Relaxed structures: amorphous SiO2/HfO2 with an oxide layer of 50% Bi and 50% Na

Each slab has the added oxide between SiO2 below and HfO2 above. Learned potentials melted, quenched and relaxed it. DFT then relaxed only its middle, for up to 12 steps.

A slab (Bi4Hf24Na4O104Si24), relaxed in r2SCAN:
160
Lattice="10.5 0 0 0 10.5 0 0 0 29" pbc="T T F"
O 2.177 1.953 5.025
O 4.917 3.121 5.287
O 10.025 1.533 5.443
O 7.594 2.522 5.539
O 1.139 9.95 5.545
O 7.888 10.375 5.672
Si 1.027 1.058 5.803
Si 3.613 2.255 5.798
O 4.228 0.771 5.971
Si 8.544 1.323 6.087
Si 6.32 3.353 6.124
O 6.665 4.953 6.131
O 7.317 7.693 6.069
O 0.892 7.412 6.283
O 9.104 5.886 6.404
O 3.289 8.769 6.422
O 0.946 4.78 6.625
Si 1.653 8.799 6.592
Si 7.544 6.204 6.711
Si 7.343 9.203 6.672
Si 0.102 6.146 6.933
Si 4.272 9.977 6.941
O 3.107 3.1 7.098
O 5.803 9.532 7.063
O 1.308 1.248 7.408
O 6.145 2.661 7.602
Si 2.081 4.221 7.633
O 8.712 1.345 7.732
O 3.034 5.487 7.988
O 8.376 9.32 7.952
O 1.35 9.315 8.133
O 3.615 0.023 8.326
O 7.179 6.339 8.29
Si 2.012 0.276 8.52
O 10.498 6.438 8.513
Si 8.544 0.18 8.856
O 5.44 4.68 8.995
Si 5.518 3.091 9.051
O 1.599 3.596 9.071
Si 3.294 6.113 9.484
Si 6.099 6.069 9.478
O 4.696 6.952 9.535
O 4.04 2.595 9.555
O 7.244 0.196 9.783
O 9.854 0.207 9.78
O 2.113 7.135 9.935
Si 0.479 6.928 10.021
O 1.998 0.537 10.079
O 6.61 2.71 10.171
Si 2.751 3.363 10.229
O 3.217 4.894 10.611
O 10.457 8.348 10.704
O 6.837 5.984 10.897
Na 8.64 4.478 10.989
O 0.031 5.755 11.022
Si 10.048 9.864 11.161
O 6.22 8.797 11.341
Si 7.059 10.139 11.301
O 2.098 2.578 11.497
Na 3.98 8.831 11.641
Si 2.028 0.933 11.658
Si 6.323 2.445 11.764
O 8.588 9.87 11.905
O 6.263 0.842 12.045
O 0.62 0.167 12.097
O 4.965 3.168 12.203
O 7.676 2.975 12.456
O 3.253 0.428 12.554
Bi 6.669 7.166 12.744
O 4.59 6.96 12.889
Bi 0.142 6.052 13.261
Bi 4.121 4.777 13.356
O 8.694 5.362 13.407
O 1.193 4.355 13.829
Hf 7.622 3.823 14.244
O 6.062 5.159 14.194
O 5.604 9.824 14.282
Hf 4.308 0.626 14.424
O 6.001 2.351 14.744
Na 7.63 0.015 14.968
O 1.892 1.158 15.021
O 9.408 3.245 15.053
Na 4.633 8.008 15.131
O 3.514 3.407 15.214
O 8.498 8.352 15.173
O 3.13 9.537 15.2
Hf 1.46 3.126 15.368
O 0.264 6.849 15.587
O 0.402 9.493 15.702
Si 1.849 10.247 15.845
Si 9.89 8.233 15.873
Hf 5.207 3.085 16.441
O 4.311 1.256 16.544
O 7.153 4.071 16.473
O 7.716 1.482 16.846
O 0.308 2.014 16.896
O 1.465 4.393 16.895
Hf 8.998 3.006 16.981
Bi 7.52 6.162 17.114
O 4.561 4.954 17.26
Hf 0.588 5.983 17.407
O 5.252 7.481 17.436
O 2.581 7.007 17.52
O 9.63 7.805 17.49
O 2.073 10.332 17.511
O 9.308 5.03 17.603
Si 4.099 6.357 17.805
O 5.811 10.175 18.248
O 9.319 10.313 18.343
Hf 4.032 0.79 18.498
Hf 0.543 0.973 18.582
O 5.596 2.332 18.604
Hf 7.502 0.717 18.655
O 2.351 2.015 18.923
O 9.226 2.307 18.918
O 7.356 6.706 19.237
Hf 2.245 8.21 19.288
Hf 5.779 8.384 19.27
O 4.057 6.62 19.441
O 0.6 6.704 19.389
Hf 9.393 8.532 19.36
O 3.857 9.331 19.454
O 0.728 9.41 19.618
O 7.551 9.267 19.721
O 0.539 4.04 20.332
O 7.519 4.043 20.341
O 4.005 4.013 20.359
O 4.162 1.411 20.563
O 0.471 1.512 20.607
O 7.427 1.491 20.574
Hf 5.751 3.007 20.709
Hf 2.277 2.999 20.752
Hf 9.275 3.062 20.817
O 2.261 7.448 21.176
O 5.763 7.447 21.17
O 9.275 7.444 21.174
Hf 0.533 5.911 21.374
Hf 4.032 5.914 21.372
Hf 7.537 5.912 21.372
O 5.771 10.02 21.84
O 2.281 4.925 21.871
O 5.783 4.928 21.869
O 9.281 4.921 21.88
O 2.266 10.019 21.852
O 9.266 10.015 21.855
Hf 0.511 0.617 22.399
Hf 4.013 0.62 22.389
Hf 7.514 0.619 22.401
O 2.271 1.955 22.555
O 5.77 1.955 22.557
O 9.272 1.951 22.573
Hf 9.272 8.347 22.982
Hf 2.268 8.351 22.981
Hf 5.769 8.356 22.976
O 0.523 7.096 23.119
O 4.022 7.1 23.113
O 7.522 7.102 23.11
O 0.518 9.537 23.701
O 4.024 9.542 23.692
O 7.512 9.54 23.701

A slab (Bi4Hf24Na4O104Si24), relaxed in r2SCAN:
160
Lattice="10.5 0 0 0 10.5 0 0 0 29" pbc="T T F"
O 7.251 0.693 5.325
O 4.544 0.043 5.409
O 0.292 7.362 5.356
O 9.718 9.804 5.441
O 1.915 9.595 5.481
O 3.735 7.748 5.55
O 5.562 2.706 5.799
O 0.119 4.393 5.774
Si 0.486 8.895 5.926
Si 3.477 9.357 5.931
Si 5.759 1.071 5.962
Si 8.717 0.44 6.057
O 9.642 1.796 6.056
O 4.323 5.068 6.056
Si 0.344 5.976 6.253
Si 3.5 6.407 6.512
Si 5.507 4.121 6.671
O 1.92 6.02 6.73
Si 10.071 3.192 6.768
O 6.832 5.11 6.803
O 9.479 6.137 7.182
O 8.721 3.647 7.533
O 8.28 10.356 7.529
O 5.866 0.78 7.559
O 0.529 8.757 7.56
O 3.595 9.379 7.56
Si 8.234 5.179 7.67
O 4.152 6.838 7.939
O 6.113 8.684 7.945
O 0.654 3.058 7.984
O 5.189 3.599 8.179
Si 6.819 10.139 8.212
Si 4.563 8.34 8.364
O 0.574 0.648 8.556
Si 0.458 9.596 8.932
O 7.945 5.788 9.119
Si 0.471 2.106 9.269
O 9.635 9.184 9.745
Si 5.409 3.155 9.753
O 6.877 10.191 9.841
O 4.327 8.508 9.915
O 1.722 9.259 9.891
O 9.546 2.173 10.041
O 6.966 2.675 10.024
O 4.246 2.114 10.241
O 1.642 2.565 10.243
O 5.283 4.42 10.747
Si 8.317 5.906 10.681
Si 8.348 2.86 10.891
O 8.754 4.427 11.139
O 9.452 6.991 11.149
Si 2.882 2.172 11.21
Si 9.588 8.623 11.259
O 6.938 6.382 11.362
Si 6.814 9.816 11.415
Si 4.341 8.111 11.463
Si 1.881 9.623 11.463
O 2.416 0.631 11.711
Si 5.604 5.531 11.84
O 4.334 6.54 11.752
O 8.248 9.221 11.919
O 5.74 8.73 11.969
O 3.033 8.735 12.148
O 0.402 9.184 12.069
O 6.388 0.599 12.258
O 8.297 2.253 12.392
O 3.05 3.056 12.502
Si 7.247 1.446 13.368
O 5.959 5.222 13.373
Na 3.999 1.544 13.813
O 6.099 2.311 14.05
Bi 1.83 4.971 14.112
Bi 6.939 7.047 14.231
O 2.231 7.085 14.156
O 7.984 0.436 14.395
O 4.981 7.64 14.741
Si 3.506 7.037 15.18
O 0.103 4.905 15.382
O 3.531 5.388 15.416
O 0.161 0.998 15.63
Bi 5.553 3.688 15.628
Bi 1.77 10.168 15.695
O 7.449 5.783 15.805
Hf 9.09 10.213 15.908
O 0.131 8.908 15.992
O 4.035 2.178 16.095
Na 5.565 9.742 16.093
O 7.756 8.557 16.233
O 7.691 2.966 16.306
Hf 8.984 4.56 16.402
O 3.19 7.974 16.483
Na 0.557 7.171 17.418
O 2.361 0.338 17.684
O 8.849 0.527 17.748
Na 0.399 1.89 17.755
O 8.997 6.063 17.838
Hf 7.281 7.326 17.833
O 5.823 0.747 17.926
O 5.644 3.266 17.922
O 5.639 6.011 17.933
O 2.368 6.007 18.047
O 5.58 8.537 17.996
O 9.402 3.49 18.119
Hf 3.816 2.101 18.155
Hf 7.404 2.134 18.221
O 2.088 3.12 18.26
Hf 3.951 7.206 18.292
O 0.393 8.889 19.075
O 7.766 8.704 19.227
Hf 5.672 9.969 19.43
Hf 5.675 4.643 19.517
Hf 2.284 4.683 19.468
Hf 9.051 4.882 19.549
O 3.586 8.717 19.525
Hf 2.018 9.987 19.512
Hf 9.268 10 19.53
O 4.024 3.493 19.743
O 7.417 3.5 19.711
O 3.95 0.743 19.86
O 7.386 6.065 19.938
O 7.426 0.735 19.964
O 0.408 0.799 19.999
O 0.417 5.529 19.979
O 4.011 6.004 20.013
O 2.177 4.814 21.633
O 5.677 4.812 21.631
O 9.174 4.815 21.634
O 2.179 10.065 21.63
O 5.675 10.061 21.632
O 9.174 10.064 21.629
O 2.177 2.091 21.826
O 5.676 2.088 21.826
O 9.175 2.09 21.825
O 2.175 7.339 21.824
O 5.676 7.337 21.826
O 9.175 7.339 21.825
Hf 0.426 0.977 22.113
Hf 3.925 0.974 22.117
Hf 7.425 0.974 22.116
Hf 0.425 6.225 22.117
Hf 3.925 6.223 22.114
Hf 7.425 6.223 22.117
Hf 2.177 3.56 23.217
Hf 5.677 3.558 23.215
Hf 9.176 3.559 23.216
Hf 2.177 8.81 23.213
Hf 5.676 8.807 23.215
Hf 9.176 8.81 23.213
O 0.426 2.411 23.641
O 3.926 2.41 23.644
O 7.427 2.409 23.642
O 0.426 4.853 23.59
O 3.927 4.851 23.588
O 7.423 4.85 23.589
O 0.426 7.662 23.641
O 3.925 7.659 23.639
O 7.426 7.66 23.642
O 0.425 10.103 23.582
O 3.925 10.1 23.589
O 7.426 10.101 23.588

A slab (Bi4Hf24Na4O104Si24), relaxed in r2SCAN:
160
Lattice="10.5 0 0 0 10.5 0 0 0 29" pbc="T T F"
O 6.674 5.241 5.303
O 9.338 4.465 5.444
O 5.724 2.921 5.547
O 8.583 6.984 5.532
O 5.652 0.36 5.677
O 0.932 2.723 5.82
O 3.814 4.537 5.758
O 0.122 8.522 5.775
O 7.84 9.416 5.771
Si 8.158 5.497 5.933
O 5.369 8.294 5.923
O 1.144 0.239 6.018
Si 5.435 4.437 6.002
O 3.397 1.702 6.11
O 3.029 6.829 6.139
Si 9.041 8.372 6.189
Si 5.002 1.686 6.293
Si 6.322 9.556 6.337
Si 0.051 3.935 6.397
Si 1.845 1.586 6.52
O 1.177 5.092 6.62
Si 1.333 9.261 6.621
Si 2.759 5.348 6.721
O 2.973 9.179 6.664
Si 4.019 7.942 6.755
O 5.596 4.886 7.564
O 8.157 5.403 7.56
O 5.412 1.902 7.838
O 9.838 3.473 7.792
O 8.956 8.503 7.811
O 6.14 9.698 7.955
O 1.737 1.59 8.14
O 4.577 7.365 8.191
O 0.969 8.95 8.178
O 3.217 5.222 8.303
Si 8.679 4.283 8.611
Si 4.744 5.787 8.617
Si 9.995 9.21 8.823
O 9.903 0.354 8.873
O 7.448 3.324 9.069
Si 6.236 2.288 9.166
Si 0.754 1.21 9.443
Si 5.992 9.992 9.577
O 6.745 0.917 9.829
Na 1.456 4.184 9.785
O 9.174 5.079 9.906
O 5.252 3.098 10.137
O 5.26 5.684 10.12
O 4.466 10.194 10.173
O 1.781 0.19 10.301
O 0.269 2.43 10.275
O 9.608 8.603 10.272
O 6.89 8.901 10.381
Si 3.202 0.285 11.113
Si 5.549 4.377 11.076
Si 8.238 8.432 11.174
Si 8.484 5.321 11.363
O 3.409 1.855 11.522
O 8.052 6.856 11.52
O 7.102 4.462 11.595
O 1.797 3.91 12.059
O 4.409 4.249 12.193
O 9.694 4.987 12.366
Si 3.212 3.118 12.543
O 3.105 9.985 12.506
O 8.495 9.146 12.588
Bi 10.075 0.124 12.887
Si 0.427 4.053 12.95
O 10.169 2.67 13.315
O 2.967 7.7 13.698
O 0.892 9.339 13.883
Si 2.575 9.271 13.911
O 3.235 2.862 14.083
O 0.895 4.835 14.268
Na 8.276 7.291 14.254
Bi 8.319 2.684 14.39
O 8.914 0.674 14.606
Bi 3.447 5.9 14.572
O 6.735 5.667 14.682
O 3.073 9.899 15.281
Na 4.061 1.329 15.361
Na 0.722 8.363 15.947
O 9.282 3.506 16.006
Hf 0.301 5.046 16.147
Si 6.361 6.183 16.127
O 9.678 6.62 16.067
O 2.091 6.3 16.19
O 4.742 6.54 16.205
O 7.16 7.553 16.626
Bi 8.251 10.361 17.169
O 7.073 1.79 17.37
O 6.827 5.117 17.369
O 1.434 4.166 17.587
O 1.903 1.377 17.841
O 4.401 1.468 17.768
O 1.937 8.583 17.797
O 9.58 1.385 17.885
Hf 8.61 6.819 17.912
Hf 3.267 6.883 17.852
O 4.479 8.577 17.898
O 9.61 8.582 17.882
Hf 8.504 3.147 18.021
O 4.066 4.866 18.048
O 9.558 4.989 18.021
Hf 3.135 10.214 18.197
Hf 3.043 3.077 18.333
O 6.962 10.12 18.918
Hf 5.869 1.504 19.167
Hf 5.732 5.007 19.247
O 1.756 6.51 19.201
O 7.008 6.833 19.291
Hf 0.519 1.334 19.393
O 6.997 3.33 19.383
Hf 0.601 4.875 19.419
Hf 0.54 8.503 19.372
Hf 5.806 8.47 19.391
O 4.496 6.749 19.749
O 1.838 10.182 19.713
O 4.543 3.118 19.797
O 9.73 3.127 19.751
O 9.783 6.767 19.801
O 4.544 10.29 19.8
O 1.802 3.162 19.853
O 9.847 10.188 19.892
O 5.677 1.447 21.466
O 0.428 1.455 21.47
O 0.422 4.964 21.467
O 5.671 4.95 21.461
O 5.678 8.445 21.468
O 0.43 8.47 21.477
O 3.147 1.454 21.662
O 8.397 1.454 21.666
O 3.141 4.953 21.654
O 8.394 4.96 21.66
O 3.148 8.456 21.665
O 8.4 8.458 21.672
Hf 4.258 3.204 21.942
Hf 9.507 3.209 21.947
Hf 4.261 6.702 21.944
Hf 4.263 10.204 21.949
Hf 9.512 6.708 21.956
Hf 9.516 10.209 21.961
Hf 6.919 4.952 23.049
Hf 1.674 1.457 23.055
Hf 6.923 1.452 23.053
Hf 1.674 4.957 23.05
Hf 1.679 8.458 23.06
Hf 6.925 8.451 23.057
O 0.373 3.216 23.421
O 5.622 3.203 23.419
O 0.381 6.712 23.43
O 5.626 6.696 23.422
O 0.379 10.216 23.441
O 5.628 10.2 23.427
O 2.817 3.208 23.472
O 8.064 3.205 23.472
O 2.824 6.703 23.471
O 8.069 6.701 23.481
O 2.823 10.209 23.477
O 8.069 10.205 23.483

A slab (Bi4Hf24Na4O104Si24), relaxed in r2SCAN:
160
Lattice="10.5 0 0 0 10.5 0 0 0 29" pbc="T T F"
O 9.456 5.36 5.337
O 4.896 7.964 5.333
O 6.75 5.894 5.359
O 4.37 0.25 5.633
O 0.571 7.324 5.633
O 1.628 4.806 5.719
O 2.514 9.02 5.735
O 4.18 5.397 5.791
Si 5.356 6.507 5.952
O 6.089 2.103 6.1
O 3.513 2.834 6.078
Si 0.357 5.767 6.072
Si 4.083 9.208 6.057
O 0.042 10.028 6.087
Si 8.049 5.33 6.164
Si 1.043 8.726 6.294
Si 3.06 4.377 6.392
Si 4.574 1.642 6.451
O 7.927 3.803 6.672
O 8.487 1.21 6.869
Si 7.349 2.369 7.081
Si 9.803 0.37 7.291
O 8.207 6.273 7.484
O 5.62 6.753 7.535
O 4.476 9.098 7.638
O 0.142 5.611 7.693
O 1.114 8.47 7.886
O 0.369 1.413 7.996
O 2.906 4.525 8.015
O 4.504 1.344 8.056
O 9.441 9.755 8.42
Si 4.758 7.742 8.472
O 6.78 2.412 8.617
Si 9.351 6.058 8.598
O 3.315 7.041 8.638
Si 5.205 2.571 9.04
Si 0.017 8.71 9.044
O 4.99 4.212 9.061
Si 3.691 5.322 9.135
O 9.686 7.377 9.434
Si 0.743 2.025 9.474
O 8.657 4.916 9.505
O 2.344 2.143 9.691
O 0.2 3.508 9.874
O 5.44 8.097 9.898
Na 6.365 0.04 10.31
O 0.894 9.031 10.369
O 4.814 1.9 10.461
O 0.13 1.051 10.59
Si 9.272 3.926 10.635
O 3.38 5.291 10.728
O 8.512 2.501 10.923
Si 3.253 1.645 10.957
O 2.985 0.07 11.113
O 8.337 10.272 11.132
Si 9.198 1.075 11.411
O 3.212 8.108 11.359
Si 4.814 8.089 11.431
Si 2.071 9.274 11.461
Na 1.327 4.392 11.896
O 9.455 4.744 11.968
O 5.167 6.68 12.144
Si 4.239 5.32 12.171
O 5.57 9.287 12.165
O 2.956 2.48 12.29
O 5.338 4.19 12.418
Na 7.331 5.575 12.845
O 1.464 9.248 12.94
O 9.588 0.982 12.995
O 5.659 1.206 13.128
O 3.093 5.236 13.306
Bi 9.204 9.369 13.288
Si 5.873 10.155 13.559
Bi 4.442 2.768 13.865
O 0.7 4.541 14.084
O 7.337 9.832 14.143
Bi 9.328 3.516 14.237
Si 2.031 5.247 14.653
O 4.778 9.773 14.687
O 1.836 6.818 14.91
O 8.044 5.096 15.028
Bi 1.961 8.882 15.032
O 10.422 9.524 15.132
O 3.131 1.468 15.71
O 8.8 7.506 15.684
O 2.692 4.293 15.781
O 9.81 2.718 16.048
Hf 4.795 0.577 16.29
O 6.041 2.092 16.291
Si 8.331 6.087 16.303
Hf 9.674 8.867 16.947
Hf 2.666 2.87 17.266
O 7.045 6.353 17.338
O 9.277 5.469 17.464
O 0.708 7.815 17.478
O 10.4 0.187 17.616
O 4.811 9.635 17.67
Hf 9.536 2.087 17.826
O 7.796 0.977 18.037
O 4.393 6.896 18.009
O 7.941 8.803 18.008
O 4.249 1.648 18.059
O 1.037 2.375 18.293
Hf 6.357 2.509 18.327
Hf 6.018 7.964 18.285
O 3.158 4.164 18.61
O 8.252 3.434 18.738
O 5.933 4.329 18.941
Hf 7.991 5.427 19.113
O 2.271 9.317 19.34
Hf 4.318 5.554 19.39
Hf 0.912 7.673 19.436
Hf 4.325 0.07 19.519
Hf 0.933 0.34 19.484
Hf 8.072 10.163 19.566
O 10 9.196 19.679
Na 1.187 4.125 19.835
O 6.126 9.352 19.797
O 9.664 6.479 19.918
O 6.288 6.657 19.89
O 9.599 1.269 19.972
O 5.981 1.385 19.955
O 2.513 6.541 20.009
O 2.686 1.258 20.053
O 0.884 0.074 21.619
O 4.394 0.075 21.621
O 7.885 0.073 21.624
O 0.884 5.325 21.62
O 4.391 5.326 21.622
O 7.885 5.322 21.623
O 0.883 2.598 21.812
O 4.386 2.6 21.814
O 7.883 2.598 21.82
O 0.886 7.849 21.812
O 4.388 7.85 21.815
O 7.886 7.848 21.817
Hf 2.636 1.486 22.103
Hf 6.135 1.482 22.109
Hf 9.633 1.483 22.106
Hf 2.636 6.735 22.103
Hf 6.137 6.733 22.107
Hf 9.635 6.734 22.105
Hf 0.885 4.069 23.201
Hf 4.386 4.069 23.204
Hf 7.884 4.069 23.207
Hf 0.887 9.319 23.202
Hf 4.389 9.319 23.204
Hf 7.888 9.318 23.206
O 2.637 0.112 23.572
O 6.136 0.109 23.582
O 9.636 0.111 23.579
O 2.634 2.921 23.627
O 6.133 2.919 23.634
O 9.636 2.921 23.631
O 2.634 5.362 23.573
O 6.135 5.359 23.581
O 9.634 5.361 23.578
O 2.636 8.171 23.629
O 6.137 8.168 23.633
O 9.639 8.171 23.63

A slab (Bi4Hf24Na4O104Si24), relaxed in r2SCAN:
160
Lattice="10.5 0 0 0 10.5 0 0 0 29" pbc="T T F"
O 3.771 7.743 5.325
O 9.585 5.311 5.428
O 9.933 0.17 5.603
O 9.465 2.635 5.551
O 1.26 6.575 5.602
O 5.697 9.625 5.605
O 1.648 9.165 5.703
O 7.476 1.032 5.966
Si 2.315 7.725 6.021
O 9.752 8.157 5.981
O 6.062 6.858 6.096
Si 5.131 8.196 6.112
Si 10.224 6.617 6.166
Si 9.016 1.282 6.319
O 4.958 1.707 6.302
Si 0.182 9.459 6.319
Si 6.038 0.501 6.428
Si 9.757 3.975 6.356
O 5.662 4.224 6.67
O 0.708 3.971 7.074
Si 4.71 3.021 7.24
O 3.136 3.356 7.268
Si 5.891 5.716 7.27
O 8.655 4.036 7.545
O 2.402 7.455 7.631
O 9.818 6.382 7.738
O 4.741 8.423 7.683
O 9.345 1.273 7.94
O 0.458 9.829 7.895
O 6.136 0.165 7.988
Si 1.774 3.389 8.139
O 4.539 5.926 8.162
O 7.151 5.95 8.259
Si 8.667 5.42 8.379
Si 3.788 7.325 8.438
O 1.317 1.88 8.57
Si 0.189 0.711 8.728
O 5.104 2.772 8.784
O 1.986 4.404 9.457
Si 6.195 10.118 9.54
O 8.981 5.107 9.918
O 3.134 6.999 9.905
O 5.064 8.81 9.931
O 7.578 9.633 10.083
O 0.17 0.367 10.298
Na 7.111 7.434 10.308
Si 2.705 5.51 10.44
Na 3.942 2.324 10.459
O 2.825 10.391 10.457
O 5.304 0.405 10.897
O 4.086 4.811 10.962
Si 4.175 9.63 11.029
O 7.865 2.761 11.149
Si 8.231 4.326 11.127
O 6.805 5.175 11.208
Si 1.436 0.101 11.275
O 1.866 5.95 11.763
Si 5.38 4.844 11.914
O 1.075 9.275 12.119
O 1.61 1.396 12.235
O 9.278 4.602 12.33
O 3.701 8.714 12.268
O 5.356 3.375 12.591
Bi 6.781 1.835 12.735
Hf 2.032 7.599 12.823
O 5.204 5.989 13.065
Bi 9.384 9.671 13.141
O 10.264 7.588 13.538
O 7.723 6.609 13.59
Si 1.16 1.631 13.815
Si 9.482 3.912 13.78
O 0.344 3.052 13.855
O 8.149 3.015 14.094
O 0.157 0.432 14.243
Si 6.215 6.485 14.272
Na 3.636 3.768 14.352
Si 9.151 6.739 14.424
O 2.504 6.873 14.572
O 2.507 1.777 14.658
O 8.032 10.025 14.685
O 9.635 5.206 14.789
O 5.157 2.014 14.949
O 5.843 7.907 14.911
O 6.106 5.41 15.475
O 3.174 9.492 15.636
O 8.838 7.565 15.747
Hf 3.803 0.843 16.005
Bi 6.534 3.307 16.032
Hf 7.18 8.891 16.065
Hf 2.879 7.741 16.294
O 5.688 10.223 16.567
O 2.085 1.007 17.203
O 4.792 4.146 17.352
Na 9.524 5.895 17.352
O 1.246 7.665 17.407
Bi 9.796 1.181 17.607
O 0.182 3.078 17.599
O 4.294 7.161 17.644
O 7.082 7.43 17.616
O 7.636 4.723 17.745
O 4.537 1.617 17.825
O 7.684 2.042 17.851
Hf 5.925 5.719 18.008
O 7.991 9.828 17.995
Hf 6.258 0.597 18.334
Si 2.152 0.456 18.691
O 3.098 9.647 18.84
O 0.678 10.237 18.985
Hf 4.28 3.195 19.196
O 2.567 4.208 19.295
Hf 0.878 8.24 19.265
Hf 7.621 8.317 19.303
Hf 0.681 3.543 19.445
Hf 7.872 3.487 19.393
Hf 4.29 8.183 19.435
O 5.893 9.515 19.53
O 5.926 4.409 19.613
O 9.527 7.556 19.598
O 9.545 1.941 19.741
O 9.542 4.623 19.667
O 2.454 1.631 19.775
O 5.996 6.981 19.823
O 6.03 1.866 19.897
O 2.513 7.228 19.902
O 0.756 3.005 21.488
O 4.262 3.004 21.481
O 7.76 3.006 21.485
O 0.761 8.256 21.498
O 4.263 8.257 21.498
O 7.764 8.259 21.499
O 0.76 0.478 21.685
O 4.261 0.477 21.684
O 7.761 0.478 21.692
O 0.762 5.73 21.686
O 4.262 5.73 21.681
O 7.761 5.733 21.686
Hf 2.511 1.594 21.968
Hf 6.01 1.593 21.97
Hf 9.51 1.596 21.974
Hf 2.512 6.847 21.979
Hf 6.011 6.848 21.978
Hf 9.512 6.848 21.98
Hf 0.76 4.259 23.072
Hf 4.261 4.257 23.066
Hf 7.759 4.257 23.07
Hf 0.761 9.512 23.081
Hf 4.26 9.511 23.081
Hf 7.761 9.51 23.084
O 2.512 2.966 23.437
O 6.01 2.963 23.439
O 9.507 2.965 23.445
O 2.511 0.161 23.502
O 6.007 0.159 23.506
O 9.512 0.161 23.506
O 2.513 5.406 23.499
O 6.008 5.405 23.499
O 9.511 5.406 23.5
O 2.511 8.218 23.452
O 6.012 8.215 23.454
O 9.514 8.218 23.455

A slab (Bi4Hf24Na4O104Si24), relaxed in r2SCAN:
160
Lattice="10.5 0 0 0 10.5 0 0 0 29" pbc="T T F"
O 0.125 0.099 5.223
O 0.422 7.996 5.28
O 2.744 9.601 5.43
O 8.546 9.056 5.526
O 8.246 1.367 5.647
Si 1.164 9.407 5.688
O 7.656 3.997 5.831
O 8.871 6.288 5.79
Si 9.131 0.048 5.929
Si 9.46 7.758 6.01
O 4.395 0.877 6.379
O 6.388 6.367 6.367
O 4.925 8.612 6.444
Si 7.792 2.586 6.637
Si 7.702 5.45 6.566
Si 3.871 9.848 6.614
O 3.899 6.18 7.087
Si 5.206 7.167 7.127
O 3.931 3.467 7.191
O 6.352 2.299 7.29
O 1.158 9.436 7.3
Si 4.771 2.083 7.423
O 9.624 7.905 7.646
O 9.299 10.493 7.559
O 8.867 2.793 7.848
Si 3.706 4.853 8.023
Si 10.282 9.322 8.106
O 7.91 5.144 8.171
O 3.472 9.816 8.202
O 2.251 5.004 8.721
O 5.641 7.363 8.692
O 4.45 1.598 8.936
O 0.999 2.759 8.895
Si 8.786 3.986 8.959
O 4.925 4.886 9.128
Si 3.675 0.259 9.493
O 10.108 4.718 9.506
Na 6.851 1.313 9.733
O 10.277 9.272 9.711
Si 1.23 4.31 9.841
Si 5.453 6.251 9.844
O 2.266 0.645 10.117
Si 1.236 1.89 10.226
O 7.927 3.397 10.211
O 4.601 10.105 10.639
O 6.817 6.09 10.68
O 10.405 1.146 10.794
O 4.305 6.781 10.838
Na 9.882 6.936 10.915
O 1.323 5.597 11.021
Si 9.858 10.16 11.032
O 1.733 3.198 11.06
O 8.232 10.3 11.151
Si 8.011 3.262 11.851
O 7.132 1.914 12.088
O 9.544 3.259 12.284
Si 7.102 6.042 12.299
O 10.366 9.301 12.261
Si 4.575 9.973 12.286
Si 4.286 6.943 12.441
Si 7.505 0.382 12.541
O 7.212 4.432 12.636
Si 1.589 5.744 12.61
O 8.367 6.865 12.71
O 6.138 10.039 12.709
O 4.046 8.509 12.759
O 3.726 0.64 12.953
O 3.157 5.97 13.038
O 0.881 7.135 13.023
O 5.722 6.504 13.066
O 1.017 4.549 13.525
O 0.896 1.848 13.589
Si 0.047 3.224 13.607
Si 0.451 8.581 13.614
O 8.415 0.318 13.81
O 1.698 9.444 14.126
Bi 2.428 0.796 14.604
O 9.943 8.361 14.846
O 9.626 3.364 14.904
Bi 7.879 8.148 14.954
Na 7.374 4.308 15.164
Bi 8.992 1.149 15.831
Na 9.976 5.133 16.233
O 7.811 6.408 16.203
O 7.452 2.44 16.313
Bi 4.509 8.138 16.257
O 7.779 9.811 16.358
O 3.17 9.64 16.566
O 5.998 8.248 17.8
O 3.663 7.338 17.949
O 0.925 1.103 17.998
O 6.18 4.517 18.019
O 0.887 4.542 18.061
O 8.701 4.516 18.092
O 6.196 0.961 18.202
O 8.726 1.016 18.177
O 3.374 4.466 18.204
O 1.123 7.988 18.191
O 3.39 1.179 18.265
Hf 7.304 2.761 18.327
Hf 7.485 6.192 18.271
O 8.621 7.998 18.315
Hf 2.091 9.938 18.348
Hf 7.415 9.795 18.417
Hf 2.136 2.807 18.607
Hf 2.069 6.167 18.62
Hf 4.829 4.534 19.617
Hf 4.826 0.996 19.668
Hf 10.026 1.039 19.694
Hf 9.955 4.504 19.689
O 5.951 6.342 19.727
Hf 4.802 7.982 19.671
Hf 10.071 8.041 19.689
O 0.646 9.827 19.847
O 5.859 2.787 19.856
O 3.356 9.634 19.929
O 5.915 9.662 19.925
O 0.665 2.779 19.965
O 0.631 6.237 20.009
O 8.611 2.78 20.08
O 8.621 6.174 20.091
O 8.651 9.815 20.134
O 3.369 2.816 20.186
O 3.381 6.267 20.171
O 4.519 1.006 21.787
O 9.772 1.007 21.799
O 4.519 4.513 21.792
O 9.771 4.509 21.8
O 4.519 8.005 21.789
O 9.772 8.004 21.799
O 1.992 1.006 21.985
O 7.244 1.007 21.989
O 1.99 4.509 21.979
O 7.245 4.508 21.989
O 1.989 8.003 21.985
O 7.243 8.007 21.991
Hf 3.109 2.758 22.267
Hf 8.362 2.757 22.279
Hf 3.11 6.257 22.272
Hf 8.361 6.259 22.283
Hf 3.107 9.755 22.269
Hf 8.36 9.757 22.281
Hf 0.527 1.005 23.38
Hf 5.77 1.006 23.373
Hf 0.527 4.506 23.381
Hf 5.773 4.507 23.377
Hf 0.525 8.004 23.383
Hf 5.769 8.006 23.377
O 4.477 2.758 23.741
O 4.476 9.758 23.742
O 1.674 2.759 23.796
O 6.918 2.757 23.801
O 9.731 2.757 23.754
O 1.674 6.252 23.803
O 4.475 6.266 23.75
O 6.917 6.255 23.805
O 9.729 6.263 23.759
O 1.675 9.754 23.802
O 6.918 9.757 23.805
O 9.732 9.758 23.752
